Relaxed surfaces of CuGd3O6 (P-1)

Miller indices refer to the conventional cell with roughly a = 3.6 Å, b = 5.4 Å, c = 6.9 Å, alpha = 89.5°, beta = 102.8°, gamma = 89.0°. A slab's termination, or an adsorbate's site, needn't be the most stable one. Unless it was free, the lattice is the bulk crystal's, which may come from another functional.

A (110) slab (8 Cu, 24 Gd and 48 O atoms), relaxed in r2SCAN:
80
Lattice="8.7218 0 0 -0.4649 10.0927 0 0 0 26.4762" pbc="T T F"
O 0.019 0.059 7.795
O 4.147 5.106 7.795
O 3.624 1.433 7.944
O 7.752 6.48 7.944
O 7.833 2.421 8.392
O 3.239 7.467 8.392
Gd 1.456 1.613 8.503
Gd 5.585 6.659 8.503
Cu 7.283 0.656 8.701
Gd 4.849 3.139 8.727
Cu 2.69 5.702 8.701
Gd 0.256 8.185 8.727
O 2.126 3.913 9.028
Gd 8.422 4.581 8.955
O 6.255 8.96 9.028
Gd 3.828 9.627 8.955
O 6.315 4.815 9.534
O 1.722 9.861 9.534
O 5.824 1.2 9.697
O 1.231 6.246 9.697
O 0.872 1.931 10.755
O 5 6.977 10.755
O 4.44 3.329 10.894
O -0.153 8.375 10.894
O -0.108 4.266 11.303
O 4.021 9.313 11.303
Gd 2.305 3.592 11.46
Gd 6.433 8.638 11.46
Cu 8.131 2.496 11.712
Gd 5.816 5.028 11.746
Cu 3.537 7.542 11.712
Gd 1.222 10.074 11.746
Gd 5.209 1.431 11.944
Gd 0.616 6.478 11.944
O 7.673 0.735 12.143
O 3.079 5.781 12.143
O 3.064 1.69 12.485
O 7.193 6.736 12.485
O 6.691 3.058 12.703
O 2.097 8.104 12.703
O 1.737 3.826 13.773
O 5.865 8.873 13.773
O 1.235 0.148 13.991
O 5.363 5.194 13.991
O 5.349 1.103 14.333
O 0.755 6.15 14.333
Gd 7.812 0.407 14.532
Gd 3.218 5.453 14.532
Gd 2.612 1.856 14.73
Gd 6.74 6.903 14.73
Cu 0.297 4.388 14.764
Cu 4.426 9.435 14.764
Gd 6.123 3.292 15.016
Gd 1.53 8.339 15.016
O 8.536 2.618 15.174
O 3.942 7.664 15.174
O 3.987 3.555 15.582
O 8.116 8.602 15.582
O 7.556 4.954 15.721
O 2.963 10 15.721
O 7.197 0.638 16.779
O 2.603 5.685 16.779
O 2.113 2.069 16.942
O 6.241 7.116 16.942
O 6.301 2.971 17.448
O 1.708 8.018 17.448
Gd 0.006 2.303 17.522
Gd 4.134 7.35 17.522
Gd 3.579 3.745 17.75
Gd 7.707 8.792 17.75
Cu 5.738 1.182 17.775
Cu 1.144 6.229 17.775
Gd 2.843 0.225 17.973
Gd 6.972 5.271 17.973
O 0.595 4.464 18.084
O 4.724 9.51 18.084
O 0.676 0.405 18.532
O 4.804 5.451 18.532
O 4.28 1.778 18.681
O -0.313 6.825 18.681

A (1-10) slab (8 Cu, 24 Gd and 48 O atoms), relaxed in r2SCAN:
80
Lattice="9.0439 0 0 -0.2787 9.9673 0 0 0 26.7664" pbc="T T F"
O 1.827 3.334 8.045
O 6.209 8.318 8.045
O 7.034 2.308 8.27
O 2.373 7.292 8.27
O 3.425 1.167 8.643
O 7.807 6.15 8.643
Gd 0.173 1.969 8.655
Gd 4.555 6.953 8.655
Gd 5.793 0.509 8.921
Cu 3.41 2.994 8.932
Gd 1.132 5.492 8.921
Cu 7.793 7.978 8.932
O 3.586 4.843 9.106
O 7.969 9.827 9.107
Gd 6.675 4.239 9.363
Gd 2.013 9.222 9.363
O 8.769 3.739 9.763
O 4.107 8.722 9.763
O 4.838 2.885 10.184
O 0.177 7.868 10.184
O 1.101 1.127 10.652
O 5.484 6.111 10.652
O 6.159 0.353 11.114
O 1.498 5.337 11.114
Gd 3.675 4.777 11.436
Gd 8.058 9.761 11.436
O 6.876 4.233 11.681
O 2.214 9.216 11.681
Cu 2.485 1.073 11.898
Cu 6.868 6.057 11.898
Gd 0.122 3.643 11.997
Gd 4.504 8.627 11.998
O 2.404 2.883 12.178
O 6.787 7.866 12.178
Gd 5.764 2.248 12.269
Gd 1.103 7.232 12.27
O 7.97 1.731 12.526
O 3.308 6.715 12.526
O 3.94 0.947 13.09
O 8.322 5.931 13.09
O 4.518 4.144 13.676
O -0.143 9.127 13.676
O 0.488 3.36 14.241
O 4.871 8.343 14.241
Gd 2.693 2.843 14.497
Gd 7.076 7.826 14.497
O 6.053 2.208 14.589
O 1.392 7.192 14.589
Gd 8.336 1.447 14.769
Gd 3.675 6.431 14.769
Cu 5.972 4.018 14.868
Cu 1.311 9.001 14.868
O 1.582 0.858 15.085
O 5.964 5.842 15.085
Gd 4.782 0.314 15.33
Gd 0.121 5.297 15.33
O 2.298 4.738 15.652
O 6.681 9.721 15.652
O 7.357 3.964 16.115
O 2.696 8.947 16.115
O 3.619 2.206 16.582
O 8.002 7.19 16.582
O 8.733 1.352 17.003
O 4.071 6.336 17.003
Gd 1.783 0.852 17.403
Gd 6.165 5.836 17.403
O 4.872 0.247 17.66
O 0.21 5.231 17.66
Cu 5.048 2.097 17.834
Gd 2.664 4.582 17.845
Cu 0.386 7.08 17.835
Gd 7.047 9.566 17.845
Gd 8.285 3.122 18.111
O 5.033 3.924 18.124
Gd 3.624 8.106 18.111
O 0.372 8.908 18.124
O 1.424 2.783 18.497
O 5.806 7.767 18.497
O 6.631 1.756 18.722
O 1.97 6.74 18.722
